Relaxed structures from a DFT study of the reaction SiH3Cl(g) → SiH2Cl* + H* (dissociative adsorption) at neighbouring atoms of two dimers in one row (bare Ge and bare Ge) on clean Ge(001)-2×1

They can include metastable forms and reference structures, such as a clean host or a free molecule. Learned potentials proposed many of the starting structures, and made any amorphous part.

A slab (ClGe112H35Si), relaxed in r2SCAN+rVV10 with the first 64 atoms held:
149
Lattice="16.001 0 0 0 16.001 0 0 0 25" pbc="T T F"
H 2 0.829 6
H 6 0.829 6
H 10.001 0.829 6
H 14.001 0.829 6
H 2 3.171 6
H 6 3.171 6
H 10.001 3.171 6
H 14.001 3.171 6
H 2 4.829 6
H 6 4.829 6
H 10.001 4.829 6
H 14.001 4.829 6
H 2 7.171 6
H 6 7.171 6
H 10.001 7.171 6
H 14.001 7.171 6
H 2 8.83 6
H 6 8.83 6
H 10.001 8.83 6
H 14.001 8.83 6
H 2 11.172 6
H 6 11.172 6
H 10.001 11.172 6
H 14.001 11.172 6
H 2 12.83 6
H 6 12.83 6
H 10.001 12.83 6
H 14.001 12.83 6
H 2 15.172 6
H 6 15.172 6
H 10.001 15.172 6
H 14.001 15.172 6
Ge 2 2 7
Ge 6 2 7
Ge 10.001 2 7
Ge 14.001 2 7
Ge 2 6 7
Ge 6 6 7
Ge 10.001 6 7
Ge 14.001 6 7
Ge 2 10.001 7
Ge 6 10.001 7
Ge 10.001 10.001 7
Ge 14.001 10.001 7
Ge 2 14.001 7
Ge 6 14.001 7
Ge 10.001 14.001 7
Ge 14.001 14.001 7
Ge 0 2 8.414
Ge 4 2 8.414
Ge 8.001 2 8.414
Ge 12.001 2 8.414
Ge 0 6 8.414
Ge 4 6 8.414
Ge 8.001 6 8.414
Ge 12.001 6 8.414
Ge 0 10.001 8.414
Ge 4 10.001 8.414
Ge 8.001 10.001 8.414
Ge 12.001 10.001 8.414
Ge 0 14.001 8.414
Ge 4 14.001 8.414
Ge 8.001 14.001 8.414
Ge 12.001 14.001 8.414
Ge 4.064 0.001 9.823
Ge 7.987 0.002 9.823
Ge 12.064 0 9.824
Ge 15.988 0 9.825
Ge 4.015 4.001 9.824
Ge 7.938 4 9.824
Ge 12.013 3.999 9.825
Ge 15.938 4 9.822
Ge 4.064 8.001 9.824
Ge 7.984 7.999 9.821
Ge 12.062 8.001 9.824
Ge 15.988 8.001 9.825
Ge 4.014 12 9.824
Ge 7.939 12.001 9.824
Ge 12.013 12 9.824
Ge 15.937 12.001 9.823
Ge 2.033 0.001 11.144
Ge 1.969 4.001 11.142
Ge 9.969 3.996 11.146
Ge 2.033 8.002 11.144
Ge 10.026 7.998 11.14
Ge 1.967 12.001 11.143
Ge 9.969 11.996 11.145
Ge 10.031 15.999 11.142
Ge 6.031 0.003 11.327
Ge 5.972 4.003 11.331
Ge 13.972 3.997 11.328
Ge 6.031 8.003 11.33
Ge 14.03 8.002 11.329
Ge 5.972 12.002 11.328
Ge 13.97 12 11.33
Ge 14.031 15.999 11.331
Ge 2.001 2.002 12.532
Ge 10.004 1.996 12.537
Ge 2.003 6 12.531
Ge 10.003 6 12.529
Ge 2 10.002 12.534
Ge 10.004 9.991 12.529
Ge 2.001 14 12.533
Ge 10.013 14 12.525
Ge 6.003 2.002 12.79
Ge 14.002 1.998 12.79
Ge 6.005 6.004 12.792
Ge 14.006 5.998 12.785
Ge 6.008 10.003 12.791
Ge 14 10.001 12.791
Ge 6.004 14.004 12.785
Ge 14 13.999 12.793
Ge 3.914 1.874 14.126
Ge 11.917 1.867 14.133
Ge 0.089 2.126 14.126
Ge 8.089 2.137 14.133
Ge 0.09 5.869 14.126
Ge 8.096 5.883 14.128
Ge 3.915 6.132 14.127
Ge 11.92 6.126 14.117
Ge 3.917 9.876 14.125
Ge 11.901 9.87 14.108
Ge 0.086 10.129 14.128
Ge 8.095 10.14 14.132
Ge 0.088 13.868 14.129
Ge 8.097 13.883 14.11
Ge 3.917 14.132 14.125
Ge 11.905 14.129 14.117
Ge 8.996 0.007 14.908
Ge 3.014 4.003 14.915
Ge 11.016 4 14.91
Ge 0.99 7.999 14.911
Ge 9 8.012 14.917
Ge 3.015 12.004 14.916
Ge 0.99 15.997 14.913
Ge 11.045 12 14.982
Ge 3.38 0.002 15.737
Ge 0.623 3.998 15.739
Ge 8.629 4.01 15.738
Ge 3.378 8.004 15.736
Ge 11.398 7.997 15.727
Ge 0.624 11.999 15.742
Ge 8.605 12.026 15.738
Ge 11.381 15.992 15.741
Cl 12.209 11.908 17.532
H 10.01 10.021 17.688
Si 10.799 10.828 18.635
H 9.969 11.809 19.358
H 11.581 9.984 19.561

A slab (ClGe112H35Si), relaxed in r2SCAN+rVV10 with the first 64 atoms held:
149
Lattice="16.001 0 0 0 16.001 0 0 0 25" pbc="T T F"
H 2 0.829 6
H 6 0.829 6
H 10.001 0.829 6
H 14.001 0.829 6
H 2 3.171 6
H 6 3.171 6
H 10.001 3.171 6
H 14.001 3.171 6
H 2 4.829 6
H 6 4.829 6
H 10.001 4.829 6
H 14.001 4.829 6
H 2 7.171 6
H 6 7.171 6
H 10.001 7.171 6
H 14.001 7.171 6
H 2 8.83 6
H 6 8.83 6
H 10.001 8.83 6
H 14.001 8.83 6
H 2 11.172 6
H 6 11.172 6
H 10.001 11.172 6
H 14.001 11.172 6
H 2 12.83 6
H 6 12.83 6
H 10.001 12.83 6
H 14.001 12.83 6
H 2 15.172 6
H 6 15.172 6
H 10.001 15.172 6
H 14.001 15.172 6
Ge 2 2 7
Ge 6 2 7
Ge 10.001 2 7
Ge 14.001 2 7
Ge 2 6 7
Ge 6 6 7
Ge 10.001 6 7
Ge 14.001 6 7
Ge 2 10.001 7
Ge 6 10.001 7
Ge 10.001 10.001 7
Ge 14.001 10.001 7
Ge 2 14.001 7
Ge 6 14.001 7
Ge 10.001 14.001 7
Ge 14.001 14.001 7
Ge 0 2 8.414
Ge 4 2 8.414
Ge 8.001 2 8.414
Ge 12.001 2 8.414
Ge 0 6 8.414
Ge 4 6 8.414
Ge 8.001 6 8.414
Ge 12.001 6 8.414
Ge 0 10.001 8.414
Ge 4 10.001 8.414
Ge 8.001 10.001 8.414
Ge 12.001 10.001 8.414
Ge 0 14.001 8.414
Ge 4 14.001 8.414
Ge 8.001 14.001 8.414
Ge 12.001 14.001 8.414
Ge 4.064 0 9.824
Ge 7.989 0.001 9.825
Ge 12.062 0 9.825
Ge 15.987 0 9.825
Ge 4.013 4 9.824
Ge 7.938 4 9.824
Ge 12.016 3.998 9.822
Ge 15.937 4 9.824
Ge 4.063 8 9.824
Ge 7.988 8.001 9.824
Ge 12.061 8 9.824
Ge 15.988 8.001 9.825
Ge 4.013 12.001 9.824
Ge 7.939 12.001 9.824
Ge 12.018 12.003 9.821
Ge 15.938 12.001 9.825
Ge 2.032 0 11.145
Ge 10.032 0.001 11.15
Ge 1.967 4 11.145
Ge 9.974 3.996 11.14
Ge 2.032 8.001 11.146
Ge 10.031 8.002 11.146
Ge 1.968 12 11.146
Ge 9.976 12.005 11.138
Ge 6.031 0.001 11.33
Ge 14.029 -0.001 11.331
Ge 5.97 4 11.329
Ge 13.969 4.001 11.33
Ge 6.031 8.001 11.329
Ge 14.028 8.001 11.328
Ge 5.97 12.001 11.328
Ge 13.969 12 11.331
Ge 1.998 2 12.534
Ge 9.998 2.002 12.539
Ge 1.997 6.001 12.534
Ge 9.994 5.992 12.521
Ge 1.999 10 12.537
Ge 9.996 10.013 12.522
Ge 1.999 14.001 12.533
Ge 10 13.999 12.534
Ge 5.999 2.001 12.791
Ge 13.998 2 12.791
Ge 5.998 6 12.79
Ge 13.995 6.002 12.791
Ge 5.999 10.002 12.789
Ge 13.993 9.999 12.791
Ge 5.998 14.001 12.791
Ge 13.998 14 12.793
Ge 3.912 1.873 14.128
Ge 11.912 1.871 14.133
Ge 0.085 2.127 14.128
Ge 8.084 2.131 14.135
Ge 0.083 5.871 14.129
Ge 8.098 5.854 14.102
Ge 3.912 6.131 14.129
Ge 11.9 6.127 14.12
Ge 3.915 9.874 14.13
Ge 11.901 9.871 14.126
Ge 0.082 10.127 14.13
Ge 8.101 10.143 14.099
Ge 0.086 13.87 14.128
Ge 8.086 13.871 14.127
Ge 3.911 14.131 14.128
Ge 11.909 14.128 14.131
Ge 8.987 0 14.917
Ge 3.012 4.002 14.915
Ge 11.006 3.999 14.914
Ge 0.984 7.999 14.917
Ge 3.013 12.002 14.916
Ge 11.005 12 14.917
Ge 0.985 15.999 14.914
Ge 8.943 7.998 14.959
Ge 3.376 0.002 15.741
Ge 11.376 -0.001 15.742
Ge 0.621 3.999 15.74
Ge 8.618 4.009 15.741
Ge 3.378 8.002 15.744
Ge 11.38 7.995 15.738
Ge 0.622 11.999 15.741
Ge 8.611 11.997 15.737
H 8.071 7.974 16.727
H 9.462 9.586 17.928
Si 8.659 8.361 18.083
H 9.414 7.203 18.591
Cl 7.029 8.733 19.255

A slab (ClGe112H37Si), relaxed in r2SCAN+rVV10 with the first 64 atoms held:
151
Lattice="16.001 0 0 0 16.001 0 0 0 25" pbc="T T F"
H 2 0.829 6
H 6 0.829 6
H 10.001 0.829 6
H 14.001 0.829 6
H 2 3.171 6
H 6 3.171 6
H 10.001 3.171 6
H 14.001 3.171 6
H 2 4.829 6
H 6 4.829 6
H 10.001 4.829 6
H 14.001 4.829 6
H 2 7.171 6
H 6 7.171 6
H 10.001 7.171 6
H 14.001 7.171 6
H 2 8.83 6
H 6 8.83 6
H 10.001 8.83 6
H 14.001 8.83 6
H 2 11.172 6
H 6 11.172 6
H 10.001 11.172 6
H 14.001 11.172 6
H 2 12.83 6
H 6 12.83 6
H 10.001 12.83 6
H 14.001 12.83 6
H 2 15.172 6
H 6 15.172 6
H 10.001 15.172 6
H 14.001 15.172 6
Ge 2 2 7
Ge 6 2 7
Ge 10.001 2 7
Ge 14.001 2 7
Ge 2 6 7
Ge 6 6 7
Ge 10.001 6 7
Ge 14.001 6 7
Ge 2 10.001 7
Ge 6 10.001 7
Ge 10.001 10.001 7
Ge 14.001 10.001 7
Ge 2 14.001 7
Ge 6 14.001 7
Ge 10.001 14.001 7
Ge 14.001 14.001 7
Ge 0 2 8.414
Ge 4 2 8.414
Ge 8.001 2 8.414
Ge 12.001 2 8.414
Ge 0 6 8.414
Ge 4 6 8.414
Ge 8.001 6 8.414
Ge 12.001 6 8.414
Ge 0 10.001 8.414
Ge 4 10.001 8.414
Ge 8.001 10.001 8.414
Ge 12.001 10.001 8.414
Ge 0 14.001 8.414
Ge 4 14.001 8.414
Ge 8.001 14.001 8.414
Ge 12.001 14.001 8.414
Ge 4.057 0.001 9.82
Ge 7.986 0.004 9.821
Ge 12.06 0.002 9.824
Ge 15.982 0 9.829
Ge 4.019 4 9.828
Ge 7.943 3.999 9.826
Ge 12.014 3.996 9.823
Ge 15.942 3.999 9.822
Ge 4.061 8 9.824
Ge 7.981 7.999 9.819
Ge 12.05 8 9.822
Ge 15.985 8.001 9.827
Ge 4.015 12 9.826
Ge 7.954 12.001 9.823
Ge 12.021 12.002 9.819
Ge 15.94 12.002 9.825
Ge 2.029 -0.001 11.145
Ge 10.026 0.004 11.143
Ge 1.97 4 11.145
Ge 9.976 4.001 11.149
Ge 2.03 8.001 11.147
Ge 10.018 8.001 11.141
Ge 1.969 12.001 11.147
Ge 9.986 11.996 11.143
Ge 6.026 0.008 11.32
Ge 5.978 4.007 11.336
Ge 13.973 3.994 11.323
Ge 6.028 7.993 11.328
Ge 14.018 8.006 11.324
Ge 5.982 11.995 11.32
Ge 13.974 12.007 11.33
Ge 14.023 15.994 11.338
Ge 2 1.999 12.535
Ge 10.001 1.999 12.546
Ge 2 5.999 12.535
Ge 9.966 5.998 12.513
Ge 2 10.001 12.539
Ge 10.004 9.997 12.506
Ge 2.002 14.002 12.537
Ge 10.045 14.008 12.504
Ge 5.997 2.001 12.792
Ge 14.002 1.999 12.794
Ge 6.019 6 12.807
Ge 14.012 5.998 12.774
Ge 5.998 9.999 12.782
Ge 14 10.002 12.788
Ge 5.981 14.003 12.765
Ge 13.985 14 12.809
Ge 8.098 13.983 14.041
Ge 3.912 1.871 14.13
Ge 11.919 1.855 14.146
Ge 0.089 2.126 14.131
Ge 8.079 2.146 14.143
Ge 0.088 5.868 14.132
Ge 8.125 5.912 14.121
Ge 11.902 6.027 14.069
Ge 3.919 6.13 14.126
Ge 3.917 9.869 14.131
Ge 8.119 9.992 14.058
Ge 11.88 10.001 14.07
Ge 0.084 10.131 14.133
Ge 0.085 13.869 14.129
Ge 3.914 14.133 14.134
Ge 11.876 14.096 14.123
Ge 9.035 0.049 14.94
Ge 3.015 4.003 14.915
Ge 10.959 3.952 14.938
Ge 0.984 8 14.916
Ge 3.022 11.999 14.919
Ge 0.99 15.996 14.918
Ge 8.711 7.974 15.319
Ge 11.204 8.011 15.338
Ge 8.781 11.998 15.314
Ge 11.279 12.029 15.309
Ge 0.624 3.996 15.745
Ge 8.577 4.03 15.739
Ge 3.376 7.997 15.743
Ge 0.631 12.003 15.744
Ge 11.419 15.974 15.746
Ge 3.382 0.003 15.752
H 8.2 8.001 16.767
H 11.767 7.988 16.768
H 11.764 11.996 16.769
H 6.394 11.885 17.459
Si 7.862 12.112 17.49
H 8.14 13.427 18.119
Cl 8.705 10.646 18.672

A slab (ClGe112H35Si), relaxed in r2SCAN+rVV10 with the first 64 atoms held:
149
Lattice="16.001 0 0 0 16.001 0 0 0 25" pbc="T T F"
H 2 0.829 6
H 6 0.829 6
H 10.001 0.829 6
H 14.001 0.829 6
H 2 3.171 6
H 6 3.171 6
H 10.001 3.171 6
H 14.001 3.171 6
H 2 4.829 6
H 6 4.829 6
H 10.001 4.829 6
H 14.001 4.829 6
H 2 7.171 6
H 6 7.171 6
H 10.001 7.171 6
H 14.001 7.171 6
H 2 8.83 6
H 6 8.83 6
H 10.001 8.83 6
H 14.001 8.83 6
H 2 11.172 6
H 6 11.172 6
H 10.001 11.172 6
H 14.001 11.172 6
H 2 12.83 6
H 6 12.83 6
H 10.001 12.83 6
H 14.001 12.83 6
H 2 15.172 6
H 6 15.172 6
H 10.001 15.172 6
H 14.001 15.172 6
Ge 2 2 7
Ge 6 2 7
Ge 10.001 2 7
Ge 14.001 2 7
Ge 2 6 7
Ge 6 6 7
Ge 10.001 6 7
Ge 14.001 6 7
Ge 2 10.001 7
Ge 6 10.001 7
Ge 10.001 10.001 7
Ge 14.001 10.001 7
Ge 2 14.001 7
Ge 6 14.001 7
Ge 10.001 14.001 7
Ge 14.001 14.001 7
Ge 0 2 8.414
Ge 4 2 8.414
Ge 8.001 2 8.414
Ge 12.001 2 8.414
Ge 0 6 8.414
Ge 4 6 8.414
Ge 8.001 6 8.414
Ge 12.001 6 8.414
Ge 0 10.001 8.414
Ge 4 10.001 8.414
Ge 8.001 10.001 8.414
Ge 12.001 10.001 8.414
Ge 0 14.001 8.414
Ge 4 14.001 8.414
Ge 8.001 14.001 8.414
Ge 12.001 14.001 8.414
Ge 4.055 0.003 9.817
Ge 7.982 -0.001 9.821
Ge 12.064 0 9.821
Ge 15.987 0.002 9.821
Ge 4.017 4.002 9.829
Ge 7.942 4 9.829
Ge 12.009 3.996 9.827
Ge 15.934 4.001 9.825
Ge 4.066 7.999 9.822
Ge 7.993 8.003 9.832
Ge 12.062 8.001 9.824
Ge 15.99 7.999 9.825
Ge 4.013 12 9.824
Ge 7.944 12 9.821
Ge 12.021 12.002 9.82
Ge 15.938 12 9.823
Ge 2.028 0.003 11.143
Ge 10.029 0.005 11.138
Ge 1.966 4.002 11.143
Ge 2.036 7.998 11.144
Ge 1.968 11.998 11.144
Ge 9.98 11.976 11.139
Ge 9.972 4.007 11.158
Ge 10.042 7.981 11.158
Ge 6.019 0.018 11.315
Ge 14.032 0.011 11.323
Ge 5.975 4.018 11.337
Ge 13.966 4.007 11.33
Ge 6.028 7.989 11.329
Ge 14.032 7.99 11.323
Ge 5.976 11.99 11.324
Ge 13.971 11.995 11.33
Ge 1.996 2.001 12.533
Ge 10.004 1.989 12.541
Ge 1.998 6 12.538
Ge 1.996 9.999 12.536
Ge 9.979 9.997 12.534
Ge 1.994 14.001 12.527
Ge 10.003 13.989 12.501
Ge 9.972 5.989 12.555
Ge 5.991 2.009 12.787
Ge 13.995 2.006 12.79
Ge 6.028 6.006 12.821
Ge 13.974 6.001 12.8
Ge 5.989 9.992 12.785
Ge 13.995 9.987 12.783
Ge 5.953 14.011 12.753
Ge 14.014 14.01 12.773
Ge 8.054 14.021 14.047
Ge 3.907 1.88 14.127
Ge 11.91 1.899 14.136
Ge 0.08 2.136 14.128
Ge 8.071 2.181 14.13
Ge 0.073 5.871 14.122
Ge 8.124 5.959 14.147
Ge 3.919 6.137 14.127
Ge 11.89 6.164 14.146
Ge 11.909 9.799 14.119
Ge 3.91 9.865 14.132
Ge 8.09 9.928 14.083
Ge 0.079 10.123 14.124
Ge 0.087 13.875 14.125
Ge 3.897 14.135 14.13
Ge 11.921 14.172 14.093
Ge 0.983 0.008 14.911
Ge 9.005 0.085 14.939
Ge 3.01 4.013 14.913
Ge 10.99 4.033 14.904
Ge 0.978 7.994 14.916
Ge 3.008 11.996 14.909
Ge 11.202 11.987 14.871
Ge 8.728 11.996 15.249
Ge 8.806 7.975 15.386
Ge 3.373 0.009 15.743
Ge 11.402 0.013 15.745
Ge 0.618 4.006 15.739
Ge 8.612 4.05 15.721
Ge 3.37 7.998 15.746
Ge 0.615 11.998 15.735
Ge 11.353 8.001 15.808
H 8.073 8.01 16.744
Si 8.43 11.991 17.601
H 7.071 11.557 18.006
H 8.73 13.315 18.2
Cl 9.794 10.631 18.343

A slab (ClGe112H35Si), relaxed in r2SCAN+rVV10 with the first 64 atoms held:
149
Lattice="16.001 0 0 0 16.001 0 0 0 25" pbc="T T F"
H 2 0.829 6
H 6 0.829 6
H 10.001 0.829 6
H 14.001 0.829 6
H 2 3.171 6
H 6 3.171 6
H 10.001 3.171 6
H 14.001 3.171 6
H 2 4.829 6
H 6 4.829 6
H 10.001 4.829 6
H 14.001 4.829 6
H 2 7.171 6
H 6 7.171 6
H 10.001 7.171 6
H 14.001 7.171 6
H 2 8.83 6
H 6 8.83 6
H 10.001 8.83 6
H 14.001 8.83 6
H 2 11.172 6
H 6 11.172 6
H 10.001 11.172 6
H 14.001 11.172 6
H 2 12.83 6
H 6 12.83 6
H 10.001 12.83 6
H 14.001 12.83 6
H 2 15.172 6
H 6 15.172 6
H 10.001 15.172 6
H 14.001 15.172 6
Ge 2 2 7
Ge 6 2 7
Ge 10.001 2 7
Ge 14.001 2 7
Ge 2 6 7
Ge 6 6 7
Ge 10.001 6 7
Ge 14.001 6 7
Ge 2 10.001 7
Ge 6 10.001 7
Ge 10.001 10.001 7
Ge 14.001 10.001 7
Ge 2 14.001 7
Ge 6 14.001 7
Ge 10.001 14.001 7
Ge 14.001 14.001 7
Ge 0 2 8.414
Ge 4 2 8.414
Ge 8.001 2 8.414
Ge 12.001 2 8.414
Ge 0 6 8.414
Ge 4 6 8.414
Ge 8.001 6 8.414
Ge 12.001 6 8.414
Ge 0 10.001 8.414
Ge 4 10.001 8.414
Ge 8.001 10.001 8.414
Ge 12.001 10.001 8.414
Ge 0 14.001 8.414
Ge 4 14.001 8.414
Ge 8.001 14.001 8.414
Ge 12.001 14.001 8.414
Ge 4.055 0.003 9.816
Ge 12.066 0 9.819
Ge 15.988 0.002 9.821
Ge 4.016 4.002 9.83
Ge 7.942 4 9.83
Ge 12.009 3.995 9.828
Ge 15.934 4.001 9.825
Ge 4.066 7.999 9.822
Ge 7.994 8.005 9.834
Ge 12.063 8.001 9.825
Ge 15.991 7.999 9.825
Ge 4.013 11.999 9.824
Ge 7.942 12 9.821
Ge 12.02 12.001 9.82
Ge 15.939 12 9.823
Ge 7.981 15.999 9.819
Ge 2.029 0.003 11.144
Ge 10.031 0.008 11.133
Ge 1.965 4.003 11.144
Ge 2.036 7.998 11.144
Ge 1.968 11.997 11.145
Ge 9.978 11.976 11.138
Ge 9.971 4.009 11.158
Ge 10.045 7.983 11.163
Ge 6.018 0.017 11.314
Ge 14.033 0.011 11.323
Ge 5.975 4.018 11.338
Ge 13.966 4.007 11.331
Ge 6.027 7.989 11.33
Ge 14.033 7.989 11.323
Ge 5.975 11.99 11.324
Ge 13.971 11.995 11.329
Ge 1.996 2.001 12.534
Ge 10.003 1.99 12.538
Ge 1.996 6 12.539
Ge 1.995 9.998 12.536
Ge 9.977 10.001 12.54
Ge 1.995 14.001 12.528
Ge 10.002 13.991 12.495
Ge 9.972 5.99 12.558
Ge 5.989 2.009 12.786
Ge 13.995 2.006 12.79
Ge 6.027 6.007 12.822
Ge 13.973 6 12.801
Ge 5.986 9.992 12.786
Ge 13.997 9.986 12.783
Ge 5.953 14.011 12.752
Ge 14.015 14.009 12.771
Ge 8.054 14.021 14.041
Ge 3.906 1.881 14.129
Ge 11.908 1.897 14.133
Ge 0.08 2.135 14.129
Ge 8.069 2.18 14.128
Ge 0.072 5.869 14.124
Ge 8.124 5.96 14.149
Ge 3.919 6.138 14.127
Ge 11.889 6.159 14.148
Ge 11.913 9.792 14.122
Ge 3.908 9.865 14.133
Ge 8.087 9.927 14.089
Ge 0.079 10.12 14.125
Ge 0.087 13.873 14.125
Ge 3.897 14.135 14.132
Ge 11.92 14.169 14.087
Ge 0.981 0.006 14.912
Ge 9.005 0.085 14.934
Ge 3.01 4.014 14.914
Ge 10.989 4.03 14.904
Ge 0.978 7.992 14.917
Ge 3.009 11.996 14.911
Ge 11.199 11.983 14.863
Ge 8.725 11.999 15.247
Ge 8.811 7.974 15.39
Ge 3.372 0.01 15.743
Ge 11.401 0.01 15.74
Ge 0.619 4.005 15.741
Ge 8.611 4.047 15.72
Ge 3.369 7.997 15.749
Ge 0.616 11.996 15.735
Ge 11.356 7.997 15.812
H 8.079 8.008 16.75
Si 8.45 12.02 17.6
H 7.098 11.594 18.031
H 8.76 13.354 18.17
Cl 9.821 10.668 18.348
